Relaxed point defects in Li2O (Pnma)

Each is one defect in a periodic cell, named by the atoms that it adds and removes. Nearby atoms may have rearranged, and its site needn't be the most stable one. Unless it was free, the lattice is the bulk crystal's, which may come from another functional.

Sb in place of one O atom (Li64O31Sb, charge +3), loosely relaxed in r2SCAN:
96
Lattice="5.0542 -6.1787 5.8127 -5.0542 -6.1787 5.8127 5.0542 -6.1787 -5.8127" pbc="T T T"
Li 4.566 -6.809 -3.245
Li 5.845 -8.477 -2.405
O 3.88 -8.404 -2.272
O 4.003 -5.362 -2.17
Li 7.42 -10.173 -1.95
Li 2.345 -10.07 -1.854
Li 2.322 -4.013 -1.859
Li 2.338 -7.006 -1.799
Li 4.961 -9.972 -0.977
Li 4.802 -7.09 -0.973
O 1.321 -8.533 -0.59
O 1.199 -5.415 -0.647
O 1.211 -2.315 -0.563
O 1.29 -11.616 -0.544
Li 3.215 -11.586 -0.544
O 6.278 -8.468 -0.542
Li 8.311 -11.597 -0.436
Li 3.215 -8.537 -0.432
Li 3.256 -5.444 -0.364
Li 1.884 -10.081 0.46
O 3.806 -10.082 0.522
Li 6.788 -10.073 0.457
Li 1.704 -6.945 0.452
Li 1.701 -3.886 0.454
O 3.688 -6.979 0.639
Li 5.036 -11.643 0.796
Li 0.083 -11.467 0.871
Li 5.042 -8.43 0.91
Li 0.209 -8.701 1.013
Li 0.08 -5.435 1.091
Li 0.18 -2.237 1.084
Li 2.807 -11.821 1.702
Li 7.759 -11.524 1.934
Li 2.592 -8.336 1.911
Li 2.578 -5.381 1.914
Li 8.046 -13.977 2.078
O 1.199 -9.957 2.175
O 6.39 -13.287 2.281
Li 4.471 -13.243 2.341
O 1.335 -13.148 2.308
Li 4.547 -10.085 2.28
O 6.405 -10.106 2.344
Li -0.821 -7 2.339
O 1.148 -6.935 2.301
O 1.115 -3.857 2.29
Li -0.711 -10.027 2.484
Li 4.304 -7.011 2.517
Li -0.839 -3.83 2.506
O 3.98 -11.656 3.134
Li 0.88 -11.498 3.117
Li 5.827 -11.68 3.235
Li 2.769 -10.132 3.232
Li 5.809 -8.511 3.325
Li 0.606 -5.394 3.327
Li 5.813 -14.738 3.352
Li 0.793 -8.539 3.388
O 3.834 -14.67 3.537
O 3.835 -8.577 3.469
O -1.294 -5.445 3.455
O 3.736 -5.438 3.481
O -1.222 -8.509 3.565
Li 2.691 -13.102 3.713
Li -2.644 -6.979 3.846
Li 2.36 -6.699 3.781
Li -0.313 -6.9 4.645
Li -0.485 -9.929 4.734
Li 4.988 -16.19 4.825
Li 4.933 -9.717 4.792
Li 4.925 -13.605 4.86
Li 4.306 -11.69 4.959
Li 4.991 -7.012 4.958
O 1.289 -5.477 5.136
Li -1.982 -8.483 5.347
Li 3.177 -8.457 5.257
Li 3.13 -14.705 5.352
O 1.248 -8.85 5.391
Sb 1.916 -10.881 5.472
O 3.688 -12.999 6.2
Li 1.695 -6.955 6.237
O 3.619 -10.053 6.336
Li -3.271 -6.963 6.253
O -1.288 -6.982 6.306
O 3.726 -16.21 6.436
Li 1.834 -13.301 6.462
O -1.426 -10.042 6.45
O 3.766 -6.951 6.465
Li -0.222 -8.577 6.591
Li -0.017 -11.537 7.112
Li 1.814 -9.215 7.204
Li -2.482 -8.576 7.806
Li 2.617 -14.91 7.865
Li 2.355 -11.609 7.974
O 1.192 -13.178 8.201
O 1.066 -10.19 8.434
Li -0.793 -10.029 8.381
Li 0.601 -11.684 9.344

Sb in place of one O atom (Li64O31Sb, atomic moments summing to 0.7 μB), loosely relaxed in r2SCAN:
96
Lattice="5.0542 -6.1787 5.8127 -5.0542 -6.1787 5.8127 5.0542 -6.1787 -5.8127" pbc="T T T"
Li 4.28 -6.962 -3.399
Li 5.835 -8.457 -2.466
O 3.638 -5.408 -2.516
O 3.84 -8.474 -2.238
Li 2.48 -10.084 -1.959
Li 7.492 -10.003 -1.926
Li 2.417 -6.813 -1.945
Li 2.417 -4.003 -1.945
Li 4.995 -10.02 -0.934
Li 4.77 -7.381 -0.904
O 1.312 -11.587 -0.626
O 6.351 -11.586 -0.571
O 1.261 -8.496 -0.589
O 1.276 -5.407 -0.599
O 1.262 -2.32 -0.589
Li 3.271 -11.586 -0.507
Li 8.283 -11.586 -0.537
O 6.323 -8.564 -0.538
Li 3.456 -5.408 -0.484
Li 3.122 -8.548 -0.424
Li 1.792 -10.059 0.411
Li 6.888 -10.043 0.458
Li 1.777 -6.929 0.486
Li 1.777 -3.887 0.488
O 3.757 -10.076 0.558
O 3.658 -7.065 0.678
Li -0.021 -11.588 0.766
Li 5.103 -11.587 0.91
Li 0.084 -8.588 0.933
Li 0.084 -2.226 0.932
Li 5.113 -8.553 0.987
Li 0.147 -5.409 1.09
Li 2.708 -11.583 1.782
Li 7.585 -11.587 1.855
Li 2.594 -8.434 1.91
Li 2.518 -5.407 2.063
Li 7.627 -14.571 2.162
O 1.198 -13.197 2.156
O 1.199 -9.977 2.158
O 6.299 -13.15 2.301
O 6.301 -10.022 2.301
Li 4.393 -13.129 2.395
Li -0.773 -10.033 2.414
Li 4.394 -10.043 2.397
O 1.25 -6.922 2.387
O 1.25 -3.894 2.389
Li -0.686 -6.99 2.478
Li 4.332 -7.041 2.502
Li -0.686 -3.827 2.479
Li 0.571 -11.587 2.92
O 3.915 -11.586 3.317
Li 5.776 -11.586 3.33
Li 0.782 -8.537 3.347
Li 5.768 -14.635 3.404
Li 5.768 -8.537 3.404
Li 0.696 -5.409 3.429
O 3.864 -5.407 3.425
O 3.8 -14.624 3.482
O 3.801 -8.546 3.48
O -1.243 -5.408 3.471
Li 2.582 -13.055 3.594
Li 2.584 -10.115 3.595
O -1.213 -8.522 3.575
Li 2.442 -6.992 3.883
Li -2.575 -6.91 3.856
Li 5.009 -16.199 4.825
Li 5.008 -6.975 4.823
Li 5.062 -13.208 4.925
Li 5.063 -9.966 4.928
Li -0.282 -9.616 4.911
Li -0.058 -6.976 4.878
Sb 1.198 -11.596 5.187
Li 3.256 -14.638 5.324
Li 3.257 -8.535 5.324
O 1.27 -8.432 5.275
Li 3.647 -11.586 5.368
Li -1.931 -8.447 5.389
Li -3.261 -6.935 6.224
O 3.759 -16.236 6.318
Li 1.833 -6.951 6.269
O 3.758 -6.937 6.318
O -1.297 -6.918 6.369
Li 1.975 -13.392 6.529
O 3.899 -13.197 6.461
O 3.899 -9.976 6.462
O -1.397 -9.929 6.495
Li 1.975 -9.78 6.532
Li 0.06 -8.443 6.801
Li -0.277 -11.576 7.101
Li 2.582 -11.588 7.718
Li -2.462 -8.56 7.724
Li 2.573 -14.778 7.977
O 1.252 -13.216 8.256
Li -0.727 -9.95 8.32
O 1.248 -9.956 8.257
Li 0.758 -11.587 9.186

Sb in place of one O atom (Li64O31Sb, charge +2, atomic moments summing to 0.7 μB), loosely relaxed in r2SCAN:
96
Lattice="5.0542 -6.1787 5.8127 -5.0542 -6.1787 5.8127 5.0542 -6.1787 -5.8127" pbc="T T T"
Li 4.415 -6.967 -3.29
Li 5.832 -8.538 -2.455
O 3.803 -8.486 -2.246
O 4.297 -5.412 -2.074
Li 2.445 -10.074 -2.047
Li 7.438 -10.11 -1.95
Li 2.294 -7.053 -1.763
Li 2.291 -3.761 -1.763
Li 4.969 -10.069 -0.944
Li 4.701 -7.475 -0.907
O 1.273 -11.586 -0.592
Li 3.229 -11.587 -0.553
O 6.341 -11.587 -0.613
O 1.245 -8.492 -0.621
O 1.339 -5.408 -0.596
O 1.245 -2.324 -0.622
Li 8.237 -11.587 -0.504
O 6.272 -8.589 -0.54
Li 3.101 -8.638 -0.388
Li 3.334 -5.408 -0.301
Li 1.768 -10.077 0.419
Li 6.832 -10.065 0.476
Li 1.746 -6.952 0.489
Li 1.745 -3.865 0.489
O 3.789 -10.114 0.591
Li -0.12 -11.587 0.658
O 3.639 -7.099 0.653
Li 5.137 -11.587 0.881
Li 0.113 -8.572 0.967
Li 5.037 -8.535 0.977
Li 0.126 -5.409 1.022
Li 0.113 -2.244 0.966
Li 3.002 -11.585 1.666
Li 7.622 -11.586 1.942
Li 2.589 -8.411 1.928
Li 7.745 -14.446 2.03
Li 2.492 -5.409 2.02
O 1.242 -13.318 2.166
O 1.243 -9.859 2.166
O 1.188 -6.906 2.335
O 1.189 -3.914 2.334
Li 4.461 -13.131 2.438
O 6.374 -13.117 2.37
O 6.374 -10.057 2.369
Li 4.461 -10.041 2.436
Li -0.749 -6.975 2.432
Li -0.749 -3.843 2.432
Li -0.639 -10.031 2.526
Li 4.267 -7.006 2.49
Li 0.953 -11.589 2.582
Li 5.794 -14.706 3.329
Li 5.794 -8.467 3.327
O 3.909 -11.586 3.355
Li 5.803 -11.587 3.397
Li 0.778 -8.46 3.359
O -1.288 -5.41 3.45
Li 0.629 -5.409 3.371
O 3.828 -14.651 3.508
O 3.826 -8.522 3.508
O 3.79 -5.408 3.459
Li 2.605 -13.128 3.553
Li 2.606 -10.047 3.552
O -1.251 -8.511 3.568
Li -2.609 -6.923 3.766
Li 2.387 -6.888 3.861
Li 4.94 -16.116 4.833
Li 4.94 -7.058 4.832
Li 4.959 -13.289 4.87
Sb 1.005 -11.592 4.911
Li 4.959 -9.886 4.869
Li -0.353 -9.518 4.91
Li -0.086 -6.927 4.871
Li 3.175 -14.663 5.327
Li 3.588 -11.588 5.265
Li 3.176 -8.511 5.328
O 1.219 -8.405 5.275
Li -1.954 -8.357 5.426
Li -3.286 -6.917 6.232
Li 1.779 -6.93 6.289
O 3.724 -16.24 6.443
O 3.718 -13.127 6.388
O 3.718 -10.048 6.386
O -1.266 -6.88 6.406
O 3.725 -6.934 6.443
Li 1.827 -13.395 6.477
O -1.417 -9.895 6.469
Li 1.826 -9.781 6.476
Li -0.017 -8.459 6.793
Li 0.035 -11.584 7.203
Li 2.596 -11.588 7.714
Li -2.465 -8.585 7.742
Li 2.693 -14.91 7.841
O 1.162 -13.104 8.173
O 1.161 -10.068 8.173
Li -0.788 -9.988 8.306
Li 0.698 -11.587 9.276

P in place of one O atom (Li64O31P, charge +1, atomic moments summing to 1.3 μB), loosely relaxed in r2SCAN:
96
Lattice="5.0542 -6.1787 5.8127 -5.0542 -6.1787 5.8127 5.0542 -6.1787 -5.8127" pbc="T T T"
Li 4.313 -6.966 -3.395
Li 5.816 -8.516 -2.491
O 3.78 -5.409 -2.366
O 3.839 -8.484 -2.272
Li 2.461 -10.086 -1.969
Li 7.511 -10.046 -1.973
Li 2.421 -6.859 -1.924
Li 2.422 -3.959 -1.924
Li 4.968 -10.04 -0.951
Li 4.81 -7.277 -1.012
O 1.297 -11.586 -0.603
O 6.339 -11.587 -0.591
O 1.273 -8.493 -0.586
O 6.328 -8.507 -0.579
O 1.293 -5.409 -0.596
O 1.274 -2.324 -0.585
Li 3.253 -11.587 -0.476
Li 8.275 -11.587 -0.499
Li 3.162 -8.544 -0.45
Li 3.361 -5.409 -0.434
Li 1.792 -10.057 0.431
Li 6.864 -10.047 0.459
Li 1.815 -6.942 0.465
Li 1.815 -3.876 0.465
O 3.759 -10.057 0.585
O 3.753 -6.996 0.601
Li -0.009 -11.588 0.802
Li 5.111 -11.588 0.908
Li 0.086 -8.544 0.944
Li 5.076 -8.527 0.939
Li 0.089 -2.27 0.946
Li 0.19 -5.408 1.061
Li 2.661 -11.584 1.868
Li 7.624 -11.587 1.938
Li 2.603 -8.484 1.916
Li 2.56 -5.408 2.009
Li 7.644 -14.568 2.096
O 1.216 -13.187 2.219
O 1.218 -9.987 2.221
O 6.302 -13.128 2.327
O 6.303 -10.045 2.328
O 1.243 -6.922 2.321
O 1.243 -3.895 2.321
Li 4.37 -13.128 2.431
Li -0.74 -10.03 2.418
Li 4.371 -10.045 2.432
Li -0.721 -6.963 2.451
Li 4.325 -7.009 2.48
Li -0.721 -3.854 2.452
Li 0.636 -11.588 3.007
Li 0.763 -8.479 3.322
Li 5.775 -14.663 3.378
O 3.818 -11.587 3.447
Li 5.749 -11.587 3.365
Li 5.776 -8.509 3.379
Li 0.703 -5.409 3.395
O 3.806 -14.655 3.482
O -1.214 -8.511 3.54
O 3.807 -8.518 3.483
O -1.245 -5.409 3.486
O 3.831 -5.408 3.45
Li 2.521 -13.15 3.695
Li 2.522 -10.024 3.697
Li -2.593 -6.908 3.843
Li 2.461 -6.95 3.836
Li -0.244 -9.718 4.801
Li 4.992 -16.194 4.853
Li 5.045 -13.216 4.908
Li 5.047 -9.959 4.911
Li -0.087 -6.957 4.86
Li 4.992 -6.983 4.852
P 1.261 -11.594 5.181
O 1.274 -8.49 5.234
Li 3.248 -14.671 5.333
Li 3.248 -8.504 5.335
Li 3.615 -11.586 5.378
Li -1.893 -8.452 5.362
Li -3.26 -6.937 6.244
Li 1.809 -6.949 6.27
O 3.751 -16.227 6.371
O 3.805 -13.158 6.415
O -1.302 -9.999 6.415
O 3.806 -10.017 6.417
O -1.294 -6.94 6.396
O 3.75 -6.946 6.37
Li 1.893 -13.343 6.475
Li 1.894 -9.831 6.477
Li 0.023 -8.468 6.754
Li -0.052 -11.58 7.066
Li 2.578 -11.587 7.744
Li -2.453 -8.512 7.729
Li 2.589 -14.784 7.91
O 1.231 -13.157 8.203
O 1.229 -10.017 8.205
Li -0.732 -9.985 8.296
Li 0.725 -11.588 9.225

P in place of one O atom (Li64O31P, charge +3), loosely relaxed in r2SCAN:
96
Lattice="5.0542 -6.1787 5.8127 -5.0542 -6.1787 5.8127 5.0542 -6.1787 -5.8127" pbc="T T T"
Li 4.421 -6.871 -3.276
Li 5.824 -8.481 -2.419
O 3.826 -8.435 -2.29
O 3.973 -5.403 -2.159
Li 7.387 -10.237 -1.992
Li 2.361 -10.06 -1.905
Li 2.421 -6.878 -1.87
Li 2.419 -3.95 -1.87
Li 4.947 -9.985 -0.97
Li 4.791 -7.112 -1
O 6.34 -11.584 -0.663
O 1.278 -11.579 -0.551
O 1.268 -8.533 -0.558
O 1.236 -5.408 -0.59
O 1.256 -2.28 -0.552
Li 3.251 -11.588 -0.546
Li 3.162 -8.527 -0.475
O 6.214 -8.502 -0.54
Li 8.328 -11.584 -0.414
Li 3.295 -5.408 -0.364
Li 1.765 -6.979 0.437
Li 1.761 -3.834 0.441
Li 1.863 -10.081 0.451
O 3.767 -10.055 0.531
Li 6.776 -10.068 0.456
O 3.718 -6.971 0.633
Li 0.132 -11.564 0.942
Li 5.039 -11.583 0.862
Li 4.912 -8.524 0.862
Li 0.278 -8.737 1.101
Li 0.272 -2.081 1.112
Li 0.322 -5.405 1.172
Li 2.745 -11.614 1.766
Li 2.665 -5.4 1.883
Li 7.802 -14.265 2.026
Li 7.696 -11.586 1.972
Li 2.612 -8.467 1.971
O 1.09 -6.945 2.242
O 1.088 -3.871 2.244
O 1.274 -13.145 2.286
O 6.382 -13.12 2.34
O 6.382 -10.056 2.34
O 1.265 -10.021 2.28
Li 4.471 -10.031 2.346
Li 4.474 -13.144 2.352
Li -0.648 -10.104 2.539
Li -0.827 -6.993 2.506
Li 4.304 -6.988 2.523
Li -0.84 -3.824 2.503
O 3.979 -11.587 3.167
Li 5.863 -14.694 3.293
Li 0.876 -11.579 3.294
Li 5.836 -11.586 3.256
Li 5.853 -8.486 3.301
Li 0.775 -8.513 3.397
O -1.317 -5.412 3.419
Li 0.579 -5.409 3.367
O 3.846 -14.629 3.504
O -1.234 -8.546 3.534
O 3.837 -8.542 3.505
O 3.723 -5.411 3.489
Li 2.7 -10.15 3.617
Li 2.701 -13.029 3.651
Li 2.338 -6.75 3.816
Li -2.671 -6.956 3.891
Li 4.928 -13.584 4.782
Li -0.261 -9.881 4.821
Li 4.911 -9.577 4.797
Li -0.12 -7.02 4.844
Li 4.973 -16.139 4.902
Li 4.464 -11.582 4.91
Li 4.961 -7.03 4.912
Li 3.049 -14.704 5.252
Li -1.905 -8.472 5.347
O 1.151 -8.492 5.284
Li 3.036 -8.471 5.25
P 2.323 -11.567 5.569
O 3.391 -12.845 5.942
O 3.405 -10.311 5.983
Li -3.21 -6.909 6.252
O -1.299 -6.94 6.35
Li 1.714 -6.921 6.266
O 3.743 -16.133 6.468
O -1.341 -10.025 6.45
O 3.74 -7.027 6.47
Li 1.639 -13.465 6.591
Li 1.641 -9.687 6.621
Li -0.155 -8.47 6.68
Li 0.107 -11.575 7.024
Li 2.723 -15.057 7.849
Li -2.44 -8.508 7.788
Li 2.302 -11.59 7.985
O 1.159 -13.098 8.278
O 1.145 -10.097 8.29
Li -0.756 -10.008 8.347
Li 0.585 -11.596 9.338

P in place of one O atom (Li64O31P, charge +2, atomic moments summing to 0.6 μB), loosely relaxed in r2SCAN:
96
Lattice="5.0542 -6.1787 5.8127 -5.0542 -6.1787 5.8127 5.0542 -6.1787 -5.8127" pbc="T T T"
Li 4.431 -6.957 -3.308
Li 5.825 -8.533 -2.465
O 3.815 -8.441 -2.253
Li 2.44 -10.073 -2.027
Li 7.468 -10.074 -1.962
Li 2.243 -7.104 -1.767
Li 2.243 -3.71 -1.766
Li 4.984 -10.055 -0.944
Li 4.757 -7.373 -0.919
O 1.286 -11.586 -0.61
O 6.349 -11.586 -0.586
O 1.264 -8.491 -0.622
O 6.302 -8.546 -0.57
O 1.403 -5.406 -0.635
O 1.264 -2.323 -0.621
Li 3.245 -11.586 -0.548
Li 8.257 -11.586 -0.494
Li 3.151 -8.608 -0.396
Li 3.361 -5.407 -0.284
Li 1.794 -10.071 0.421
Li 6.833 -10.03 0.454
Li 1.781 -6.944 0.489
Li 1.782 -3.87 0.49
O 3.791 -10.101 0.587
Li -0.048 -11.586 0.72
O 3.687 -7.068 0.652
Li 5.123 -11.586 0.88
Li 0.137 -8.563 0.968
Li 5.071 -8.515 0.973
Li 0.105 -5.407 0.968
Li 0.137 -2.25 0.968
Li 2.982 -11.586 1.687
Li 7.515 -11.585 1.807
Li 2.612 -8.436 1.935
Li 7.721 -14.495 2.022
Li 2.51 -5.407 2.035
O 1.257 -13.278 2.186
O 1.258 -9.894 2.186
O 1.2 -6.918 2.324
O 1.201 -3.898 2.325
Li 4.422 -13.137 2.444
O 6.356 -13.12 2.358
O 6.355 -10.051 2.358
Li 4.422 -10.034 2.445
Li -0.742 -6.97 2.427
Li -0.741 -3.845 2.428
Li -0.623 -10.036 2.505
Li 4.285 -6.98 2.484
Li 1.064 -11.586 2.754
Li 5.768 -14.718 3.326
Li 0.771 -8.46 3.348
Li 5.767 -8.453 3.327
O 3.878 -11.586 3.39
Li 5.793 -11.585 3.385
Li 0.655 -5.408 3.368
O 3.826 -14.664 3.514
O 3.826 -8.507 3.514
O -1.268 -5.408 3.46
O 3.798 -5.408 3.486
O -1.239 -8.553 3.56
Li 2.555 -13.151 3.663
Li 2.555 -10.021 3.664
Li -2.614 -6.921 3.786
Li 2.415 -6.92 3.849
O -0.444 -11.587 3.981
Li 4.955 -16.16 4.843
Li 4.954 -7.012 4.843
Li 4.956 -13.262 4.865
P 0.973 -11.586 4.936
Li 4.957 -9.91 4.867
Li -0.296 -9.62 4.894
Li -0.071 -6.938 4.869
O 1.248 -8.447 5.243
Li 3.461 -11.586 5.261
Li 3.213 -14.675 5.354
Li 3.213 -8.497 5.354
Li -1.903 -8.386 5.417
Li -3.26 -6.922 6.234
Li 1.779 -6.963 6.266
Li 1.819 -13.31 6.397
O 3.733 -13.113 6.373
O 3.733 -10.059 6.374
Li 1.819 -9.862 6.398
O -1.262 -6.892 6.4
O 3.738 -16.249 6.46
O -1.367 -9.926 6.465
O 3.738 -6.923 6.46
Li 0.017 -8.477 6.786
Li 0.057 -11.584 7.096
Li 2.616 -11.587 7.731
Li -2.442 -8.557 7.749
Li 2.666 -14.856 7.835
O 1.194 -13.115 8.143
O 1.194 -10.057 8.143
Li -0.769 -10.013 8.299
Li 0.707 -11.587 9.232

P in place of one O atom (Li160O79P, charge -1), relaxed in r2SCAN:
240
Lattice="0 12.3575 0 -10.1084 6.1787 -5.8127 -5.0542 6.1787 11.6255" pbc="T T T"
Li -10.064 6.951 -4.974
Li -9.986 9.965 -4.886
Li -10.031 13.129 -4.874
Li -9.986 16.295 -4.886
Li -7.483 6.951 -3.945
Li -7.514 10.03 -3.866
Li -7.514 16.227 -3.866
Li -7.532 13.129 -3.804
O -8.901 8.544 -3.662
O -8.901 17.714 -3.662
O -8.85 11.594 -3.493
O -8.85 14.663 -3.493
Li -10.885 8.512 -3.406
Li -10.796 11.563 -3.366
Li -10.796 14.694 -3.366
Li -10.884 17.746 -3.405
Li -9.569 6.95 -2.727
Li -4.332 3.853 -2.458
Li -9.353 10.012 -2.459
Li -4.333 10.048 -2.458
Li -9.353 16.246 -2.458
O -11.508 19.308 -2.527
O -6.196 6.951 -2.446
Li -4.306 6.95 -2.448
Li -9.388 13.129 -2.436
Li -4.328 13.129 -2.442
O -11.334 10.034 -2.283
O -6.293 10.032 -2.339
O -11.329 13.129 -2.307
O -6.283 13.13 -2.308
O -11.333 16.223 -2.283
O -6.293 16.227 -2.34
Li -7.626 5.527 -2.104
Li -7.626 8.373 -2.104
Li -7.689 11.564 -1.929
Li -7.688 14.694 -1.929
Li -5.065 5.354 -0.921
Li -5.065 8.546 -0.922
Li -10.152 11.612 -0.905
Li -5.127 11.595 -0.946
Li -10.152 14.646 -0.905
Li -5.127 14.662 -0.946
Li -10.201 8.833 -0.837
Li -10.2 17.424 -0.835
P -8.879 6.951 -0.666
O -3.75 3.86 -0.609
O -3.76 6.95 -0.569
O -3.75 10.039 -0.609
O -8.816 13.129 -0.574
O -3.769 13.129 -0.584
Li -1.794 3.873 -0.457
Li -1.804 6.95 -0.453
Li -6.872 10.024 -0.489
Li -1.794 10.028 -0.457
O -8.83 10.206 -0.537
Li -6.863 13.129 -0.469
Li -1.822 13.129 -0.503
O -8.83 16.051 -0.536
Li -6.873 16.234 -0.489
Li -11.514 19.307 -0.528
Li -6.637 6.95 -0.442
Li -11.984 10.069 -0.44
Li -11.924 13.129 -0.444
Li -11.984 16.189 -0.44
Li -3.239 11.562 0.431
Li -3.239 14.696 0.431
O -1.299 2.32 0.515
Li -3.236 5.398 0.477
Li -3.236 8.502 0.477
Li -8.268 11.633 0.489
O -1.299 11.582 0.516
Li -8.268 14.625 0.489
O -6.231 5.343 0.624
O -1.273 5.408 0.591
O -1.273 8.493 0.592
O -6.231 8.557 0.625
Li -8.222 8.671 0.57
O -11.41 11.616 0.611
O -6.331 11.601 0.591
O -11.409 14.642 0.611
O -6.331 14.657 0.59
Li -8.222 17.588 0.571
O -11.456 8.597 0.678
O -11.456 17.661 0.678
Li -4.991 10.079 0.927
Li -10.057 13.129 0.944
Li -5.004 13.129 0.914
Li -4.991 16.178 0.928
Li -4.917 6.95 1.004
Li -10.042 10.151 1.001
Li -10.042 16.107 1.002
Li -10.102 19.312 1.2
Li -7.558 6.952 1.874
Li -12.533 9.975 1.932
Li -12.549 13.13 1.948
Li -2.526 13.129 1.851
Li -12.532 16.285 1.932
Li -2.481 3.873 2.013
Li -2.43 6.95 1.987
Li -2.481 10.028 2.013
Li -7.497 10.108 2.045
Li -7.508 13.129 2
Li -7.497 16.15 2.045
Li -12.55 19.308 1.955
O -3.836 11.56 2.286
O -3.837 14.698 2.286
O -3.772 5.417 2.353
O -8.846 8.544 2.417
O -3.772 8.483 2.353
O -8.861 11.597 2.351
O -8.861 14.662 2.351
O -8.845 17.715 2.417
Li -5.745 5.396 2.455
Li -10.798 8.549 2.494
Li -5.744 8.505 2.455
Li -10.835 11.6 2.475
Li -5.757 11.587 2.451
Li -10.835 14.66 2.476
Li -5.757 14.671 2.451
Li -10.796 17.711 2.492
Li -4.345 13.129 3.342
Li -4.322 6.95 3.397
Li -4.318 10.04 3.384
Li -9.371 10.061 3.414
Li -9.391 13.13 3.38
Li -9.37 16.198 3.414
Li -4.318 16.218 3.384
Li -9.33 19.308 3.418
O -6.279 6.951 3.494
O -11.338 10.062 3.506
O -6.273 10.059 3.524
O -11.34 13.13 3.486
O -6.295 13.129 3.497
O -11.337 16.199 3.506
O -6.273 16.2 3.524
O -11.31 19.309 3.474
Li -2.558 5.426 3.848
Li -7.589 8.497 3.838
Li -2.558 8.474 3.848
Li -12.709 11.573 3.814
Li -2.605 11.705 3.825
Li -2.605 14.553 3.825
Li -12.709 14.687 3.815
Li -12.712 17.759 3.842
Li -7.589 17.762 3.838
Li -12.713 20.858 3.842
Li -7.633 11.618 3.881
Li -7.633 14.64 3.881
Li -5.104 5.391 4.896
Li -10.135 8.494 4.886
Li -5.105 8.511 4.895
Li -10.158 11.584 4.895
Li -5.112 11.573 4.882
Li -10.158 14.676 4.895
Li -5.112 14.686 4.882
Li -10.135 17.766 4.885
O -3.764 6.951 5.245
O -3.788 10.032 5.245
O -13.855 13.13 5.164
O -8.805 13.13 5.233
O -3.772 13.129 5.182
O -13.854 16.238 5.184
O -3.788 16.227 5.246
O -13.858 19.308 5.219
O -13.854 22.378 5.184
Li -11.9 10.037 5.339
O -8.811 10.052 5.259
Li -11.899 13.13 5.311
Li -11.9 16.223 5.339
O -8.811 16.208 5.26
Li -11.896 19.309 5.344
O -8.811 19.309 5.266
Li -6.859 6.952 5.356
Li -6.856 10.045 5.369
Li -6.836 13.13 5.373
Li -6.856 16.214 5.369
Li -13.334 11.583 6.193
Li -3.224 11.627 6.242
Li -3.224 14.632 6.242
Li -13.334 14.676 6.193
Li -3.257 5.41 6.298
Li -8.286 8.498 6.285
Li -3.257 8.492 6.298
Li -8.29 11.591 6.288
Li -8.291 14.669 6.288
Li -13.337 17.769 6.272
Li -8.286 17.762 6.285
Li -13.338 20.848 6.272
O -6.342 8.497 6.399
O -11.38 11.589 6.38
O -6.337 11.591 6.405
O -11.38 14.671 6.38
O -6.337 14.669 6.405
O -11.381 17.762 6.392
O -6.342 17.764 6.399
O -11.381 20.856 6.392
Li -4.999 6.951 6.749
Li -10.041 10.025 6.747
Li -10.041 16.235 6.747
Li -4.972 10.062 6.764
Li -10.056 13.13 6.764
Li -4.961 13.129 6.751
Li -4.971 16.197 6.764
Li -10.039 19.309 6.764
Li -7.512 10.05 7.783
Li -7.502 13.13 7.788
Li -7.512 16.209 7.783
Li -7.527 19.308 7.788
O -3.826 5.402 8.127
O -8.869 8.493 8.137
O -3.826 8.5 8.127
O -8.833 11.572 8.136
O -3.831 11.601 8.128
O -8.833 14.686 8.136
O -3.831 14.659 8.127
O -8.869 17.765 8.137
Li -5.774 8.498 8.243
Li -10.779 11.576 8.238
Li -10.779 14.682 8.238
Li -5.774 17.762 8.243
Li -5.772 11.594 8.263
Li -5.772 14.666 8.263
Li -10.844 17.765 8.266
Li -10.844 20.851 8.266
Li -4.334 6.951 9.152
Li -4.328 10.052 9.153
Li -4.341 13.13 9.178
Li -4.328 16.208 9.153
O -6.295 6.951 9.282
O -6.283 10.039 9.298
O -6.297 13.13 9.316
O -6.283 16.221 9.298
Li -7.637 8.519 9.656
Li -7.631 11.573 9.658
Li -7.632 14.686 9.658
Li -7.637 17.74 9.656
Li -5.131 8.513 10.631
Li -5.131 17.746 10.632
Li -5.098 11.578 10.701
Li -5.098 14.681 10.702
